Relaxed structures from a DFT study of Ti on Rh's site at the intrinsic stacking fault on (111) in Rh (Fm-3m)

They can include metastable forms and reference structures, such as a clean host or a free molecule. Learned potentials proposed many of the starting structures, and made any amorphous part.

A guest at one site (Rh131Ti), relaxed in r2SCAN:
132
Lattice="8.0634 -4.6554 0 0 9.3109 0 0 0 24.1441" pbc="T T T"
Rh 4.032 -2.327 -0.002
Rh 0.001 0 -0.002
Rh 2.687 0 -0.002
Rh 5.375 0 -0.002
Rh 1.344 2.327 -0.002
Rh 6.719 2.328 -0.002
Rh 0 4.655 -0.002
Rh 2.687 4.655 -0.002
Rh 5.376 4.655 -0.002
Rh 5.375 -3.103 2.19
Rh 1.344 -0.776 2.192
Rh 4.035 -0.778 2.195
Rh 6.719 -0.776 2.19
Rh 0 1.552 2.192
Rh 2.688 1.552 2.192
Rh 5.376 1.552 2.19
Rh 1.344 3.883 2.195
Rh 4.032 3.88 2.19
Rh 6.716 3.878 2.195
Rh 0 6.207 2.19
Rh 2.688 6.207 2.19
Rh 6.721 -3.88 4.384
Rh 2.687 -1.55 4.384
Rh 5.376 -1.552 4.387
Rh 1.344 0.776 4.395
Rh 4.03 0.775 4.384
Rh 6.72 0.776 4.386
Rh 0.001 3.102 4.384
Rh 2.687 3.102 4.384
Rh 5.376 3.104 4.387
Rh 1.344 5.431 4.387
Rh 4.032 5.431 4.386
Rh 0 7.761 4.384
Rh 6.706 -2.32 6.562
Rh 0.002 0.001 6.592
Rh 2.686 0.001 6.592
Rh 5.372 0.003 6.586
Rh 8.062 -0.004 6.586
Rh 1.344 2.326 6.592
Rh 4.045 2.336 6.562
Rh 6.724 2.329 6.586
Rh 2.689 4.651 6.586
Rh 5.379 4.659 6.586
Rh 1.344 6.967 6.562
Rh 4.027 6.984 6.586
Rh 5.379 -3.102 8.778
Rh 1.344 -0.763 8.798
Rh 4.028 -0.774 8.779
Rh 6.72 -0.78 8.778
Rh 0.011 1.546 8.798
Rh 2.677 1.546 8.798
Rh 5.372 1.553 8.778
Rh 1.344 3.875 8.779
Rh 4.031 3.876 8.778
Rh 6.723 3.882 8.779
Rh 0.003 6.209 8.778
Rh 2.685 6.209 8.778
Rh 6.731 -3.884 10.966
Rh 5.376 -1.552 10.966
Rh 2.686 -1.539 10.966
Ti 1.344 0.776 11.007
Rh 4.02 0.771 10.966
Rh 6.72 0.776 10.968
Rh 0.01 3.096 10.966
Rh 2.678 3.096 10.966
Rh 5.375 3.103 10.966
Rh 1.344 5.432 10.966
Rh 4.032 5.431 10.968
Rh 0.001 7.771 10.966
Rh 8.054 -3.098 13.153
Rh 4.033 -0.776 13.175
Rh 6.722 -0.776 13.174
Rh 5.374 1.55 13.174
Rh 2.697 1.557 13.153
Rh 8.063 1.554 13.174
Rh 1.344 3.881 13.175
Rh 4.029 3.879 13.174
Rh 6.719 3.879 13.175
Rh 2.689 6.21 13.174
Rh 5.377 6.205 13.174
Rh 1.344 8.524 13.153
Rh 5.379 -1.554 15.365
Rh 2.691 -1.548 15.367
Rh 1.344 0.776 15.351
Rh 4.031 0.771 15.367
Rh 6.72 0.776 15.365
Rh 0.005 3.105 15.367
Rh 2.683 3.105 15.367
Rh 5.372 3.102 15.365
Rh 8.06 3.107 15.367
Rh 1.344 5.435 15.365
Rh 4.032 5.431 15.365
Rh 6.721 5.427 15.367
Rh 4.033 -2.328 17.557
Rh 6.72 -2.328 17.558
Rh 0.001 0.001 17.554
Rh 2.686 0.001 17.554
Rh 5.376 -0.001 17.557
Rh 1.344 2.326 17.554
Rh 4.032 2.328 17.558
Rh 6.718 2.328 17.557
Rh 0.001 4.656 17.557
Rh 2.687 4.656 17.557
Rh 5.375 4.654 17.557
Rh 1.344 6.983 17.558
Rh 5.375 -3.103 19.753
Rh 1.344 -0.775 19.754
Rh 4.031 -0.776 19.754
Rh 6.719 -0.775 19.753
Rh 0 1.552 19.754
Rh 2.687 1.552 19.754
Rh 5.376 1.552 19.753
Rh 1.344 3.879 19.754
Rh 4.032 3.88 19.753
Rh 6.72 3.88 19.754
Rh 0 6.206 19.753
Rh 2.688 6.206 19.753
Rh 6.719 -3.879 21.948
Rh 2.688 -1.552 21.948
Rh 5.375 -1.551 21.948
Rh 1.344 0.776 21.947
Rh 4.032 0.776 21.948
Rh 6.72 0.776 21.948
Rh 0 3.104 21.948
Rh 2.688 3.104 21.948
Rh 5.376 3.104 21.948
Rh 1.344 5.431 21.948
Rh 4.032 5.431 21.948
Rh 0 7.759 21.948
Rh 6.72 -2.328 24.142
Rh 4.031 2.328 24.142
Rh 1.344 6.984 24.142

A guest at one site (Rh131Ti), relaxed in r2SCAN:
132
Lattice="8.0634 -4.6554 0 0 9.3109 0 0 0 24.1441" pbc="T T T"
Rh 2.688 0.001 -0.002
Rh 5.377 -0.001 0
Rh 1.345 2.327 -0.002
Rh 4.031 2.327 -0.002
Rh 2.688 4.657 0
Rh 8.062 4.654 0
Rh 5.376 -3.104 2.191
Rh 1.344 -0.775 2.188
Rh 4.032 -0.775 2.188
Rh 6.72 -0.776 2.193
Rh 0 1.551 2.188
Rh 2.688 1.552 2.197
Rh 5.375 1.551 2.188
Rh 1.345 3.879 2.188
Rh 4.031 3.879 2.188
Rh 6.719 3.879 2.193
Rh 0 6.207 2.191
Rh 2.688 6.208 2.193
Rh 6.724 -3.876 4.389
Rh 5.37 -1.55 4.389
Rh 8.053 -1.546 4.367
Rh 1.346 0.777 4.389
Rh 4.03 0.777 4.389
Rh 6.715 0.78 4.389
Rh 2.688 3.101 4.389
Rh 5.386 3.11 4.367
Rh 1.343 5.426 4.389
Rh 4.033 5.426 4.389
Rh 2.688 7.747 4.367
Rh 0.005 7.761 4.389
Rh 6.719 -2.325 6.586
Rh 0.003 0.002 6.589
Rh 2.688 0.007 6.591
Rh 5.373 0.002 6.589
Rh 8.061 -0.001 6.586
Rh 1.35 2.324 6.591
Rh 4.026 2.324 6.591
Rh 6.72 2.33 6.586
Rh 2.688 4.652 6.589
Rh 5.378 4.655 6.586
Rh 1.346 6.981 6.586
Rh 4.03 6.981 6.586
Rh 5.376 -3.104 8.778
Rh 1.356 -0.757 8.776
Rh 4.019 -0.757 8.776
Rh 6.72 -0.776 8.777
Rh 0.022 1.553 8.776
Ti 2.688 1.552 8.813
Rh 5.353 1.553 8.776
Rh 1.354 3.86 8.776
Rh 4.022 3.86 8.776
Rh 6.719 3.879 8.777
Rh 0 6.207 8.778
Rh 2.688 6.208 8.777
Rh 6.72 -3.879 10.964
Rh 5.375 -1.552 10.964
Rh 2.688 -1.55 10.965
Rh 1.339 0.773 10.958
Rh 4.037 0.773 10.958
Rh 6.719 0.776 10.964
Rh 0.002 3.103 10.965
Rh 2.688 3.109 10.958
Rh 5.374 3.103 10.965
Rh 1.344 5.431 10.964
Rh 4.032 5.431 10.964
Rh 0 7.759 10.964
Rh 5.376 -3.104 13.176
Rh 8.06 -3.101 13.179
Rh 4.031 -0.78 13.179
Rh 6.718 -0.775 13.176
Rh 2.688 1.552 13.165
Rh 5.379 1.555 13.179
Rh 1.34 3.881 13.179
Rh 4.036 3.881 13.179
Rh 6.721 3.881 13.176
Rh 0 6.207 13.176
Rh 2.688 6.205 13.176
Rh 1.345 8.531 13.179
Rh 6.72 -3.878 15.364
Rh 5.374 -1.552 15.364
Rh 8.062 -1.551 15.372
Rh 1.345 0.777 15.362
Rh 4.031 0.777 15.362
Rh 6.719 0.777 15.364
Rh 2.688 3.102 15.362
Rh 5.377 3.104 15.372
Rh 1.343 5.43 15.364
Rh 4.033 5.43 15.364
Rh 0.002 7.759 15.364
Rh 2.688 7.758 15.372
Rh 4.032 -2.327 17.557
Rh 6.72 -2.328 17.557
Rh 0.001 0 17.555
Rh 2.688 0.001 17.557
Rh 5.375 0 17.555
Rh 1.345 2.327 17.557
Rh 4.031 2.327 17.557
Rh 6.719 2.327 17.557
Rh 0.001 4.655 17.557
Rh 2.688 4.655 17.555
Rh 5.375 4.655 17.557
Rh 1.344 6.984 17.557
Rh 5.376 -3.104 19.753
Rh 1.344 -0.776 19.754
Rh 4.032 -0.776 19.754
Rh 6.719 -0.776 19.755
Rh 0 1.552 19.754
Rh 2.688 1.552 19.753
Rh 5.376 1.552 19.754
Rh 1.344 3.88 19.754
Rh 4.032 3.88 19.754
Rh 6.72 3.88 19.755
Rh 0 6.207 19.753
Rh 2.688 6.207 19.755
Rh 6.72 -3.88 21.949
Rh 2.688 -1.551 21.948
Rh 5.375 -1.551 21.949
Rh 1.344 0.776 21.947
Rh 4.031 0.776 21.947
Rh 6.719 0.776 21.949
Rh 0.001 3.103 21.948
Rh 2.688 3.103 21.947
Rh 5.375 3.103 21.948
Rh 1.344 5.431 21.949
Rh 4.032 5.431 21.949
Rh 0 7.759 21.949
Rh 4.032 -2.328 24.14
Rh 6.719 -2.328 24.14
Rh 6.72 2.328 24.14
Rh 0 4.655 24.14
Rh 5.376 4.655 24.14
Rh 1.344 6.983 24.14

A guest at one site (Rh131Ti), relaxed in r2SCAN:
132
Lattice="8.0634 -4.6554 0 0 9.3109 0 0 0 24.1441" pbc="T T T"
Rh 4.031 -2.328 -0.002
Rh 0 0 0.003
Rh 4.032 2.328 -0.002
Rh 0 4.655 -0.002
Rh 5.364 -3.097 2.171
Rh 1.342 -0.775 2.193
Rh 4.027 -0.771 2.194
Rh 6.718 -0.782 2.194
Rh 0 1.549 2.193
Rh 2.7 1.559 2.171
Rh 5.382 1.553 2.194
Rh 1.346 3.874 2.194
Rh 4.036 3.884 2.194
Rh 6.722 3.881 2.193
Rh 0 6.193 2.171
Rh 2.682 6.209 2.194
Rh 6.726 -3.883 4.393
Rh 2.685 -1.55 4.391
Rh 5.373 -1.554 4.387
Rh 1.338 0.772 4.393
Rh 4.031 0.779 4.387
Rh 6.722 0.775 4.387
Rh 0 3.1 4.391
Rh 2.69 3.102 4.387
Rh 5.378 3.105 4.391
Rh 1.341 5.43 4.387
Rh 4.032 5.434 4.387
Rh 0 7.766 4.393
Rh 4.031 -2.327 6.584
Rh 6.729 -2.344 6.584
Ti 0 0 6.58
Rh 2.669 0 6.584
Rh 5.376 0 6.584
Rh 1.335 2.311 6.584
Rh 4.033 2.328 6.584
Rh 6.729 2.344 6.584
Rh 0 4.654 6.584
Rh 2.688 4.655 6.584
Rh 5.394 4.656 6.584
Rh 1.334 6.999 6.584
Rh 5.377 -3.105 8.771
Rh 1.333 -0.769 8.767
Rh 4.03 -0.779 8.775
Rh 6.723 -0.776 8.775
Rh 0 1.539 8.767
Rh 2.686 1.551 8.771
Rh 5.374 1.554 8.775
Rh 1.341 3.88 8.775
Rh 4.033 3.877 8.775
Rh 6.731 3.886 8.767
Rh 0 6.209 8.771
Rh 2.69 6.21 8.775
Rh 6.72 -3.88 10.965
Rh 2.698 -1.558 10.99
Rh 5.379 -1.552 10.963
Rh 1.343 0.776 10.965
Rh 4.029 0.773 10.963
Rh 6.718 0.779 10.963
Rh 0 3.115 10.99
Rh 2.684 3.103 10.963
Rh 5.366 3.098 10.99
Rh 1.345 5.435 10.963
Rh 4.034 5.429 10.963
Rh 0 7.76 10.965
Rh 5.373 -3.102 13.178
Rh 1.345 -0.776 13.174
Rh 4.032 -0.775 13.179
Rh 6.719 -0.776 13.179
Rh 0 1.553 13.174
Rh 2.69 1.553 13.178
Rh 5.376 1.552 13.179
Rh 1.344 3.879 13.179
Rh 4.032 3.88 13.179
Rh 6.719 3.879 13.174
Rh 0 6.204 13.178
Rh 2.687 6.207 13.179
Rh 6.72 -3.88 15.364
Rh 2.688 -1.552 15.368
Rh 5.376 -1.552 15.366
Rh 1.343 0.775 15.364
Rh 4.031 0.775 15.366
Rh 6.719 0.777 15.366
Rh 0 3.104 15.368
Rh 2.687 3.104 15.366
Rh 5.375 3.103 15.368
Rh 1.344 5.432 15.366
Rh 4.032 5.431 15.366
Rh 0 7.76 15.364
Rh 4.032 -2.328 17.559
Rh 6.72 -2.329 17.558
Rh 0 0 17.555
Rh 2.687 0 17.558
Rh 5.376 0 17.556
Rh 1.344 2.327 17.558
Rh 4.032 2.328 17.559
Rh 6.72 2.328 17.558
Rh 0 4.655 17.559
Rh 2.688 4.655 17.556
Rh 5.376 4.656 17.558
Rh 1.343 6.984 17.558
Rh 5.376 -3.104 19.754
Rh 1.344 -0.776 19.753
Rh 4.032 -0.776 19.754
Rh 6.72 -0.776 19.754
Rh 0 1.551 19.753
Rh 2.688 1.552 19.754
Rh 5.376 1.552 19.754
Rh 1.344 3.88 19.754
Rh 4.032 3.879 19.754
Rh 6.72 3.88 19.753
Rh 0 6.207 19.754
Rh 2.688 6.207 19.754
Rh 6.721 -3.88 21.948
Rh 5.375 -1.552 21.946
Rh 1.343 0.775 21.948
Rh 4.032 0.776 21.946
Rh 6.72 0.775 21.946
Rh 2.688 3.104 21.946
Rh 1.344 5.431 21.946
Rh 4.031 5.432 21.946
Rh 0 7.76 21.948
Rh 2.689 -1.553 21.95
Rh 0 3.105 21.95
Rh 5.374 3.103 21.95
Rh 6.72 -2.328 24.138
Rh 2.687 0 24.138
Rh 5.376 0 24.141
Rh 1.343 2.327 24.138
Rh 6.719 2.328 24.138
Rh 2.688 4.655 24.141
Rh 5.376 4.655 24.138
Rh 1.344 6.984 24.138

A guest at one site (Rh131Ti), relaxed in r2SCAN:
132
Lattice="8.0634 -4.6554 0 0 9.3109 0 0 0 24.1441" pbc="T T T"
Rh 6.72 -2.325 -0.001
Rh 0.003 0.002 0.003
Rh 2.688 0.007 0.006
Rh 5.373 0.002 0.003
Rh 8.061 -0.002 -0.001
Rh 1.35 2.324 0.006
Rh 4.025 2.324 0.006
Rh 6.719 2.33 -0.001
Rh 2.688 4.652 0.003
Rh 5.378 4.653 -0.001
Rh 1.347 6.982 -0.001
Rh 4.029 6.982 -0.001
Rh 5.376 -3.104 2.192
Rh 1.354 -0.759 2.192
Rh 4.022 -0.759 2.192
Rh 6.72 -0.776 2.192
Rh 0.019 1.552 2.192
Ti 2.688 1.552 2.192
Rh 5.356 1.552 2.192
Rh 1.354 3.863 2.192
Rh 4.022 3.863 2.192
Rh 6.719 3.879 2.192
Rh 0 6.207 2.192
Rh 2.688 6.208 2.192
Rh 5.378 -1.55 4.386
Rh 2.688 -1.548 4.382
Rh 1.351 0.78 4.38
Rh 4.025 0.78 4.38
Rh 6.719 0.773 4.386
Rh 0.003 3.102 4.382
Rh 2.688 3.096 4.38
Rh 5.373 3.102 4.382
Rh 8.061 3.105 4.386
Rh 1.347 5.433 4.386
Rh 4.029 5.433 4.386
Rh 6.72 5.428 4.386
Rh 4.033 -2.321 6.583
Rh 6.724 -2.332 6.583
Rh 2.688 0.002 6.583
Rh 5.387 -0.007 6.607
Rh 1.346 2.327 6.583
Rh 4.03 2.327 6.583
Rh 6.715 2.323 6.583
Rh 8.052 4.649 6.607
Rh 0.006 4.654 6.583
Rh 2.688 4.669 6.607
Rh 5.369 4.654 6.583
Rh 1.342 6.99 6.583
Rh 5.376 -3.104 8.777
Rh 1.345 -0.776 8.781
Rh 4.031 -0.776 8.781
Rh 6.721 -0.777 8.777
Rh 0.001 1.552 8.781
Rh 2.688 1.552 8.771
Rh 5.375 1.552 8.781
Rh 1.344 3.879 8.781
Rh 4.032 3.879 8.781
Rh 6.718 3.879 8.777
Rh 0 6.207 8.777
Rh 2.688 6.209 8.777
Rh 6.72 -3.879 10.968
Rh 5.375 -1.552 10.968
Rh 8.062 -1.551 10.963
Rh 1.345 0.777 10.965
Rh 4.031 0.776 10.965
Rh 6.719 0.776 10.968
Rh 2.688 3.102 10.965
Rh 5.377 3.104 10.963
Rh 1.344 5.431 10.968
Rh 4.032 5.431 10.968
Rh 0 7.759 10.968
Rh 2.688 7.758 10.963
Rh 5.376 -3.104 13.174
Rh 1.344 -0.776 13.176
Rh 4.032 -0.776 13.176
Rh 6.719 -0.776 13.178
Rh 0 1.552 13.176
Rh 2.688 1.552 13.172
Rh 5.376 1.552 13.176
Rh 1.344 3.88 13.176
Rh 4.032 3.88 13.176
Rh 6.72 3.88 13.178
Rh 0 6.207 13.174
Rh 2.688 6.207 13.178
Rh 6.719 -3.88 15.366
Rh 2.688 -1.552 15.364
Rh 5.376 -1.552 15.366
Rh 1.344 0.776 15.363
Rh 4.031 0.776 15.363
Rh 6.72 0.776 15.366
Rh 0 3.104 15.364
Rh 2.688 3.103 15.363
Rh 5.376 3.104 15.364
Rh 1.344 5.431 15.366
Rh 4.032 5.431 15.366
Rh 0 7.759 15.366
Rh 4.031 -2.328 17.554
Rh 6.72 -2.327 17.554
Rh 2.688 0.001 17.556
Rh 5.377 -0.001 17.559
Rh 1.344 2.327 17.556
Rh 4.031 2.327 17.556
Rh 6.72 2.328 17.554
Rh 0 4.655 17.554
Rh 2.688 4.657 17.559
Rh 5.376 4.655 17.554
Rh 8.063 4.655 17.559
Rh 1.344 6.983 17.554
Rh 1.344 -0.776 19.749
Rh 4.032 -0.776 19.749
Rh 0 1.552 19.749
Rh 5.375 1.552 19.749
Rh 1.344 3.879 19.749
Rh 4.031 3.879 19.749
Rh 5.376 -3.104 19.752
Rh 6.719 -0.775 19.754
Rh 2.688 1.552 19.759
Rh 6.72 3.88 19.754
Rh 0 6.207 19.752
Rh 2.688 6.206 19.754
Rh 6.724 -3.875 21.95
Rh 5.37 -1.55 21.95
Rh 8.051 -1.545 21.926
Rh 6.715 0.78 21.95
Rh 5.388 3.111 21.926
Rh 1.343 5.425 21.95
Rh 4.033 5.425 21.95
Rh 2.688 7.745 21.926
Rh 0.006 7.761 21.95
Rh 1.346 0.777 21.95
Rh 4.029 0.777 21.95
Rh 2.688 3.101 21.95

A guest at one site (Rh131Ti), relaxed in r2SCAN:
132
Lattice="8.0634 -4.6554 0 0 9.3109 0 0 0 24.1441" pbc="T T T"
Rh 4.032 -2.328 -0.002
Rh 6.729 -2.344 -0.002
Ti 0 0 -0.002
Rh 2.669 0 -0.002
Rh 5.376 0 -0.002
Rh 1.334 2.311 -0.002
Rh 4.032 2.328 -0.002
Rh 6.729 2.344 -0.002
Rh 0 4.655 -0.002
Rh 2.688 4.655 -0.002
Rh 5.395 4.655 -0.002
Rh 1.334 7 -0.002
Rh 5.378 -3.105 2.188
Rh 1.337 -0.772 2.185
Rh 4.031 -0.779 2.192
Rh 6.723 -0.775 2.192
Rh 0 1.543 2.185
Rh 2.685 1.55 2.188
Rh 5.373 1.554 2.192
Rh 1.341 3.88 2.192
Rh 4.033 3.876 2.192
Rh 6.727 3.884 2.185
Rh 0 6.21 2.188
Rh 2.69 6.21 2.192
Rh 6.721 -3.881 4.385
Rh 2.701 -1.559 4.409
Rh 5.382 -1.554 4.385
Rh 1.342 0.775 4.385
Rh 4.027 0.772 4.385
Rh 6.718 0.782 4.385
Rh 0 3.119 4.409
Rh 2.682 3.102 4.385
Rh 5.363 3.096 4.409
Rh 1.345 5.438 4.385
Rh 4.036 5.427 4.385
Rh 0 7.761 4.385
Rh 4.031 -2.328 6.585
Rh 6.72 -2.328 6.589
Rh 0 0 6.579
Rh 2.687 0 6.589
Rh 5.376 0 6.585
Rh 1.344 2.327 6.589
Rh 4.032 2.328 6.585
Rh 6.72 2.328 6.589
Rh 0 4.655 6.585
Rh 2.688 4.655 6.585
Rh 5.376 4.656 6.589
Rh 1.344 6.984 6.589
Rh 5.373 -3.102 8.774
Rh 1.343 -0.775 8.777
Rh 4.032 -0.776 8.778
Rh 6.72 -0.775 8.778
Rh 0 1.551 8.777
Rh 2.69 1.553 8.774
Rh 5.375 1.552 8.778
Rh 1.344 3.88 8.778
Rh 4.031 3.879 8.778
Rh 6.72 3.88 8.777
Rh 0 6.205 8.774
Rh 2.688 6.207 8.778
Rh 6.72 -3.88 10.966
Rh 2.687 -1.551 10.966
Rh 5.376 -1.552 10.965
Rh 1.343 0.776 10.966
Rh 4.031 0.776 10.965
Rh 6.72 0.776 10.965
Rh 0 3.102 10.966
Rh 2.688 3.103 10.965
Rh 5.377 3.104 10.966
Rh 1.344 5.432 10.965
Rh 4.032 5.431 10.965
Rh 0 7.76 10.966
Rh 5.377 -3.104 13.175
Rh 1.343 -0.776 13.175
Rh 4.031 -0.776 13.175
Rh 6.72 -0.776 13.175
Rh 0 1.551 13.175
Rh 2.687 1.551 13.175
Rh 5.376 1.552 13.175
Rh 1.344 3.879 13.175
Rh 4.032 3.879 13.175
Rh 6.72 3.88 13.175
Rh 0 6.208 13.175
Rh 2.688 6.208 13.175
Rh 6.72 -3.88 15.364
Rh 2.69 -1.553 15.367
Rh 5.375 -1.552 15.362
Rh 1.343 0.775 15.364
Rh 4.032 0.776 15.362
Rh 6.72 0.775 15.362
Rh 0 3.106 15.367
Rh 2.688 3.104 15.362
Rh 5.373 3.102 15.367
Rh 1.344 5.431 15.362
Rh 4.031 5.432 15.362
Rh 0 7.76 15.364
Rh 4.032 -2.328 17.556
Rh 6.72 -2.328 17.552
Rh 0 0 17.562
Rh 2.687 0 17.552
Rh 5.376 0 17.555
Rh 1.344 2.327 17.552
Rh 4.031 2.328 17.556
Rh 6.72 2.328 17.552
Rh 0 4.656 17.556
Rh 2.688 4.655 17.555
Rh 5.376 4.655 17.552
Rh 1.344 6.984 17.552
Rh 5.363 -3.096 19.732
Rh 2.701 1.559 19.732
Rh 0 6.192 19.732
Rh 1.342 -0.775 19.755
Rh 4.027 -0.772 19.755
Rh 6.718 -0.782 19.755
Rh 0 1.55 19.755
Rh 5.382 1.554 19.755
Rh 1.345 3.873 19.755
Rh 4.036 3.884 19.755
Rh 6.721 3.881 19.755
Rh 2.682 6.209 19.755
Rh 5.373 -1.554 21.949
Rh 4.031 0.779 21.949
Rh 6.723 0.775 21.949
Rh 2.69 3.101 21.949
Rh 1.341 5.431 21.949
Rh 4.033 5.434 21.949
Rh 6.727 -3.884 21.956
Rh 2.685 -1.55 21.953
Rh 1.337 0.772 21.956
Rh 0 3.101 21.953
Rh 5.378 3.105 21.953
Rh 0 7.768 21.956
